Relaxed surfaces of Sc6Ga2O (Fm-3m)

Miller indices refer to the conventional cell with roughly a = 8.8 Å. A slab's termination, or an adsorbate's site, needn't be the most stable one. Unless it was free, the lattice is the bulk crystal's, which may come from another functional.

A (111) slab with O beyond the crystal's formula (4 Ga, 3 O and 12 Sc atoms, net moment 5.3 μB), relaxed in r2SCAN:
19
Lattice="6.1893 0 0 -3.0946 5.3601 0 0 0 25.007" pbc="T T F"
O 0 0 7.75
Sc 1.529 0.883 8.635
Sc 4.661 0.883 8.635
Sc 3.095 3.595 8.635
Ga 0 3.573 8.919
Sc 3.095 0.004 11.224
Sc 1.551 2.678 11.224
Sc 4.638 2.678 11.224
Ga 0 0 11.261
O 0 3.573 12.504
Ga 3.095 1.787 13.746
Sc 0 1.782 13.783
Sc -1.551 4.469 13.783
Sc 1.551 4.469 13.783
Ga 0 3.573 16.088
Sc 1.566 0.904 16.372
Sc 4.623 0.904 16.372
Sc 3.095 3.552 16.372
O 3.095 1.787 17.257

A (111) slab (6 Ga, 3 O and 18 Sc atoms, net moment 9.2 μB), relaxed in r2SCAN:
27
Lattice="6.1893 0 0 -3.0946 5.3601 0 0 0 27.5511" pbc="T T F"
Sc 0 1.795 7.397
Sc -1.54 4.463 7.397
Sc 1.54 4.463 7.397
Ga 3.095 1.787 7.592
O 0 0 8.711
Ga 0 3.573 9.935
Sc 1.55 0.895 9.975
Sc 4.64 0.895 9.975
Sc 3.095 3.571 9.975
Ga 0 0 12.513
Sc 3.095 0.014 12.511
Sc 1.559 2.673 12.511
Sc 4.63 2.673 12.511
O 0 3.573 13.776
Sc 0 1.773 15.04
Ga 3.095 1.787 15.038
Sc -1.559 4.474 15.04
Sc 1.559 4.474 15.04
Sc 1.545 0.892 17.576
Sc 4.644 0.892 17.576
Ga 0 3.573 17.616
Sc 3.095 3.576 17.576
O 3.095 1.787 18.84
Ga 0 0 19.959
Sc -1.54 2.684 20.154
Sc 1.54 2.684 20.154
Sc 0 5.352 20.154

A (111) slab with Sc2O2 beyond the crystal's formula (8 Ga, 6 O and 26 Sc atoms, net moment 10 μB), relaxed in r2SCAN:
40
Lattice="6.1893 0 0 0 10.7201 0 0 0 27.5511" pbc="T T F"
Sc 4.5 2.503 8.035
O 6.059 3.414 8.885
O 3.086 8.964 8.951
Sc 1.77 4.224 9.466
Sc 4.599 10.023 9.674
Sc 3.157 7.188 9.814
Sc 1.55 9.823 9.87
Sc 4.891 4.62 10.139
Ga 6.158 7.175 10.063
Ga 3.074 1.724 10.24
Sc 0.164 1.819 10.284
Sc 1.438 6.17 12.282
Sc 6.104 8.879 12.298
Sc 3.051 3.533 12.479
Ga 3.077 8.92 12.46
Sc 4.639 0.8 12.571
Ga 6.188 3.569 12.601
Sc 4.515 6.292 12.611
Sc 1.578 0.762 12.691
O 0.019 7.153 13.691
O 3.075 1.781 13.86
Sc 4.769 2.642 14.94
Ga 3.096 5.364 14.95
Sc 1.516 8.171 14.86
Sc 4.645 8.133 14.98
Ga 0.017 0.013 15.092
Sc 0.043 5.401 15.072
Sc 3.18 0.055 15.253
Sc 1.657 2.764 15.27
Sc 2.931 7.114 17.267
Ga 0.021 7.209 17.311
Sc 4.393 4.313 17.413
Ga 3.126 1.759 17.488
Sc 6.127 1.746 17.737
Sc 1.544 9.83 17.681
Sc 4.685 9.631 17.878
Sc 1.325 4.71 18.085
O 0.009 10.69 18.6
O 3.225 5.52 18.666
Sc 4.784 6.43 19.516

A (111) slab with Sc6O3 beyond the crystal's formula (10 Ga, 8 O and 36 Sc atoms, net moment 12.4 μB), relaxed in r2SCAN:
54
Lattice="6.1893 0 0 0 10.7201 0 0 0 30.0605" pbc="T T F"
O 0.87 9.978 7.736
O 3.084 4.641 7.903
Sc 5.97 8.384 8.183
Sc 2.707 9.416 8.294
Sc 3.023 2.788 8.637
Sc 4.698 5.534 8.589
Sc 1.668 5.807 8.705
Sc 6.179 0.681 8.892
Ga 0.106 3.431 9.076
Sc 4.395 7.979 10.816
Sc 3.222 0.033 10.956
Sc 1.37 8.199 11.051
Sc 4.666 2.645 11.288
Ga 3.074 5.262 11.316
Sc 1.536 2.594 11.353
Sc 6.172 5.389 11.369
Ga 0.019 0.035 11.539
O 3.06 8.952 12.368
O 6.182 3.543 12.61
Sc 3.04 7.131 13.6
Sc 4.675 9.738 13.635
Ga 6.186 7.158 13.707
Sc 1.642 9.921 13.721
Ga 3.088 1.783 13.834
Sc 4.554 4.422 13.809
Sc 6.133 1.757 13.913
Sc 1.529 4.421 13.882
Sc 0.056 8.963 16.147
Sc 4.66 6.299 16.178
Ga 3.101 8.937 16.226
Sc 4.547 0.8 16.34
Sc 1.635 6.298 16.252
Sc 1.514 0.982 16.425
Ga 0.004 3.562 16.353
Sc 3.149 3.589 16.461
O 0.007 7.177 17.45
O 3.129 1.768 17.693
Ga 6.17 10.685 18.522
Sc 0.017 5.331 18.692
Ga 3.115 5.458 18.744
Sc 4.653 8.126 18.708
Sc 1.523 8.075 18.773
Sc 4.82 2.521 19.01
Sc 2.967 10.687 19.104
Sc 1.794 2.741 19.245
Ga 6.084 7.289 20.985
Sc 0.01 10.039 21.169
Sc 4.521 4.913 21.355
Sc 3.166 7.933 21.424
Sc 1.492 5.186 21.471
Sc 3.482 1.304 21.767
Sc 0.219 2.336 21.878
O 3.105 6.08 22.158
O 5.319 0.742 22.325

A (111) slab with Sc8O3 beyond the crystal's formula (6 Ga, 6 O and 26 Sc atoms, net moment 4.5 μB), relaxed in r2SCAN:
38
Lattice="6.1893 0 0 0 10.7201 0 0 0 27.5511" pbc="T T F"
O 0 3.599 8.963
O 3.094 8.868 9.059
Sc 3.094 1.748 9.614
Sc 0 1.794 9.81
Sc 1.481 4.582 9.853
Sc 4.709 4.583 9.852
Sc 1.502 9.684 9.889
Sc 4.686 9.683 9.888
Sc 3.093 7.152 10.053
Ga 0 7.139 10.304
Sc 3.096 3.477 12.209
Sc 1.582 0.889 12.333
Sc 4.608 0.888 12.333
Ga 0 3.597 12.483
Sc 1.536 6.189 12.649
Sc 4.653 6.19 12.648
Sc 0 8.902 12.603
Ga 3.094 8.879 12.581
O 3.095 1.805 13.663
O 0 7.128 13.888
Sc 3.094 0.031 14.948
Sc 1.559 2.745 14.902
Sc 4.631 2.743 14.903
Ga 0 0.055 14.97
Ga 3.094 5.336 15.068
Sc 1.513 8.045 15.218
Sc 4.676 8.045 15.218
Sc 6.188 5.456 15.342
Ga 3.095 1.795 17.247
Sc 0.001 1.781 17.498
Sc 1.613 4.351 17.698
Sc 4.575 4.35 17.699
Sc 3.095 7.139 17.741
Sc 1.593 9.97 17.662
Sc 4.598 9.97 17.663
Sc 0 7.185 17.937
O 0.001 0.065 18.492
O 3.094 5.335 18.588
